Hexagonal Ag3Br2I from first principles

Ag3Br2I was modelled from Tl3Br2I (P-6m2; itself a randomly generated crystal) by replacing Tl by Ag.

Method
The geometry is from PBEsol (VASP, 450 eV cutoff) under symmetry constraints. Single-point runs followed with the hybrid HSE06@PBE (GPAW) and MS2 (GPAW). Values from the machine-learned potential SevenNet-0 follow a separate relaxation.

Computing times, on virtual CPUs of a shared server
Method | k-points | One run
PBEsol (VASP) | 7×7×2 | not given
MS2 (GPAW) | 7×7×2 | 1.7 min on 2 CPUs
HSE06@PBE (GPAW) | 4×4×1 | 26 s on 2 CPUs
SevenNet-0 | n/a | under 1 s on 1 CPU
One run is the wall time to compute the 6-atom cell from scratch, at fixed geometry with those k-points, plus any analysis of its bands, orbitals and charges, which differs between methods.

A machine-learned potential finds that this structure, once disturbed, distorts and gains at least 55 meV per atom. Spin-orbit coupling is left out of the properties listed below, though the crystal holds I. The formation energy's elemental references include the Br2 molecule and the I2 molecule.

Structure
data_Ag3Br2I
_symmetry_space_group_name_H-M 'P-6m2'
_symmetry_Int_Tables_number 187
_cell_length_a 4.101
_cell_length_b 4.101
_cell_length_c 10.166
_cell_angle_alpha 90
_cell_angle_beta 90
_cell_angle_gamma 120
loop_
_atom_site_label
_atom_site_fract_x
_atom_site_fract_y
_atom_site_fract_z
Br1 0.3333 0.6667 0.3308
I1 0 0 0
Ag1 0.6667 0.3333 0.1757
Ag2 0.6667 0.3333 0.5

Stability
At 0 K, PBEsol finds it unstable, with imaginary vibration at the zone centre (down to 26i cm⁻¹).

Properties
Property | Method and value
Band gap (eV) | PBEsol gives 0.22, HSE06@PBE gives 1.39, MS2 gives 0.66
Formation energy (eV/atom) | PBEsol gives −0.311, SevenNet-0 gives −0.351
Volume per atom (Å³) | PBEsol gives 24.68, SevenNet-0 gives 26.95
Highest TO phonon at Γ (cm⁻¹) | PBEsol gives 141, SevenNet-0 gives 121

The PBEsol gap is so narrow that the bands may be crossed or inverted.